Relaxed structures: P4/nmm SrTiN2(001) on Pnma Sb2Se3(100)

3 cells of SrTiN2(001) on 1 of Sb2Se3(100), with [100] along [010]; the film is strained by +2.9% and +0.0% in the plane and −0.9% along its normal. The learned potential PET-MAD placed the film on the substrate, for up to three pairs of terminations. DFT then relaxed up to 6 Å on each side of the interface, with the rest of the substrate held and the rest of the film rigid, and the same atoms of each slab alone.

The interface (36 N, 16 Sb, 24 Se, 18 Sr and 18 Ti atoms), relaxed in r2SCAN+rVV10:
112
Lattice="3.9915 0 0 0 11.6356 0 0 0 60.48" pbc="T T F"
Se 0.994 2.22 7.188
Se 2.988 5.281 8.005
Sb 2.986 0.526 8.06
Sb 0.992 4.043 9.249
Se 0.998 10.084 9.184
Sb 2.988 7.879 10.166
Se 2.992 1.492 10.438
Se 0.994 6.416 11.269
Sb 0.993 11.212 11.512
Se 2.994 9.385 12.337
Se 0.998 3.567 13.292
Sb 2.994 5.378 14.071
Se 2.994 0.633 14.283
Se 0.998 7.304 15.173
Sb 0.998 1.996 15.453
Sb 2.994 9.64 16.172
Se 2.994 4.331 16.453
Se 0.998 11.002 17.342
Sb 0.998 6.258 17.555
Se 2.994 8.068 18.334
Se 0.998 2.251 19.288
Sb 2.994 0.44 20.068
Se 2.994 5.184 20.28
Se 0.998 10.149 21.169
Sb 0.998 3.822 21.45
Sb 2.994 7.814 22.169
Se 2.994 1.487 22.449
Se 0.998 6.451 23.339
Sb 0.998 11.196 23.551
Se 2.994 9.385 24.33
Se 0.971 3.64 25.291
Sb 2.965 5.475 26.045
Se 2.968 0.695 26.278
Se 0.972 7.355 27.194
Sb 0.975 2.053 27.424
Sb 2.961 9.78 28.296
Se 2.967 4.376 28.452
Sb 0.99 6.229 29.53
Se 0.964 11.104 29.509
Se 2.961 8.052 30.318
Sr 0.916 0.545 32.769
Sr 0.909 4.41 32.863
Sr 0.935 8.398 32.872
N 2.909 2.495 33.002
N 2.904 6.325 32.992
N 2.913 10.309 33.049
Ti 2.909 2.496 34.804
Ti 2.909 6.372 34.798
Ti 2.912 10.283 34.837
N 0.914 2.511 35.403
N 0.913 6.378 35.396
N 0.915 10.263 35.435
N 2.909 4.443 35.525
N 2.909 8.315 35.52
N 2.91 0.576 35.556
Ti 0.914 0.572 36.112
Ti 0.914 4.443 36.109
Ti 0.914 8.32 36.11
N 0.914 0.566 37.929
N 0.914 4.445 37.929
N 0.914 8.323 37.929
Sr 2.909 2.506 38.019
Sr 2.909 6.385 38.019
Sr 2.909 10.263 38.019
Sr 0.913 0.567 40.508
Sr 0.913 4.445 40.508
Sr 0.913 8.324 40.508
N 2.91 2.506 40.597
N 2.91 6.384 40.597
N 2.91 10.263 40.597
Ti 2.909 2.506 42.42
Ti 2.909 6.384 42.42
Ti 2.909 10.263 42.42
N 0.913 2.506 43.018
N 0.913 6.384 43.018
N 0.913 10.263 43.018
N 2.909 0.566 43.13
N 2.909 4.445 43.13
N 2.909 8.323 43.13
Ti 0.913 0.567 43.727
Ti 0.913 4.445 43.727
Ti 0.913 8.324 43.727
N 0.914 0.566 45.549
N 0.914 4.445 45.549
N 0.914 8.323 45.549
Sr 2.909 2.506 45.639
Sr 2.909 6.385 45.639
Sr 2.909 10.263 45.639
Sr 0.913 0.567 48.128
Sr 0.913 4.445 48.128
Sr 0.913 8.324 48.128
N 2.91 2.506 48.218
N 2.91 6.384 48.218
N 2.91 10.263 48.218
Ti 2.909 2.508 50.039
Ti 2.909 6.386 50.039
Ti 2.909 10.265 50.039
N 0.911 2.507 50.615
N 0.911 6.386 50.615
N 0.911 10.264 50.615
N 2.907 0.569 50.756
N 2.907 4.447 50.756
N 2.907 8.326 50.756
Ti 0.914 0.568 51.333
Ti 0.914 4.447 51.333
Ti 0.914 8.325 51.333
N 0.913 0.564 53.143
N 0.913 4.442 53.143
N 0.913 8.321 53.143
Sr 2.914 2.509 53.271
Sr 2.914 6.388 53.271
Sr 2.914 10.266 53.271

The strained slab of P4/nmm SrTiN2(001) alone (36 N, 18 Sr and 18 Ti atoms), relaxed in r2SCAN+rVV10:
72
Lattice="3.9915 0 0 0 11.6356 0 0 0 33.6" pbc="T T F"
Sr 0.908 0.574 6.629
Sr 0.908 4.453 6.629
Sr 0.908 8.332 6.63
N 2.903 2.511 6.73
N 2.903 6.389 6.73
N 2.903 10.268 6.729
Ti 2.903 2.511 8.533
Ti 2.903 6.389 8.533
Ti 2.903 10.268 8.533
N 0.907 2.51 9.129
N 0.907 6.389 9.129
N 0.907 10.268 9.129
N 2.902 0.571 9.244
N 2.902 4.45 9.244
N 2.902 8.328 9.244
Ti 0.907 0.571 9.842
Ti 0.907 4.45 9.842
Ti 0.907 8.328 9.842
N 0.907 0.571 11.656
Sr 2.903 2.51 11.745
N 0.907 4.449 11.656
Sr 2.903 6.389 11.745
N 0.907 8.328 11.656
Sr 2.903 10.267 11.745
Sr 0.907 0.571 14.235
Sr 0.907 4.45 14.235
Sr 0.907 8.328 14.235
N 2.903 2.51 14.324
N 2.903 6.389 14.324
N 2.903 10.267 14.324
Ti 2.902 2.51 16.147
Ti 2.902 6.389 16.147
Ti 2.902 10.267 16.147
N 0.907 2.51 16.745
N 0.907 6.389 16.745
N 0.907 10.267 16.745
N 2.902 0.571 16.857
N 2.902 4.449 16.857
N 2.902 8.328 16.857
Ti 0.907 0.571 17.454
Ti 0.907 4.45 17.454
Ti 0.907 8.328 17.454
N 0.907 0.571 19.276
N 0.907 4.449 19.276
N 0.907 8.328 19.276
Sr 2.903 2.51 19.366
Sr 2.903 6.389 19.366
Sr 2.903 10.267 19.366
Sr 0.907 0.571 21.855
N 2.903 2.51 21.945
Sr 0.907 4.45 21.855
N 2.903 6.389 21.945
Sr 0.907 8.328 21.855
N 2.903 10.267 21.945
Ti 2.903 2.512 23.766
Ti 2.903 6.391 23.766
Ti 2.903 10.269 23.766
N 0.904 2.512 24.342
N 0.904 6.39 24.342
N 0.904 10.269 24.342
N 2.901 0.573 24.483
N 2.901 4.452 24.483
N 2.901 8.33 24.483
Ti 0.907 0.572 25.06
Ti 0.907 4.451 25.06
Ti 0.907 8.329 25.06
N 0.906 0.568 26.87
N 0.906 4.447 26.87
N 0.906 8.325 26.87
Sr 2.908 2.514 26.998
Sr 2.908 6.392 26.998
Sr 2.908 10.271 26.998
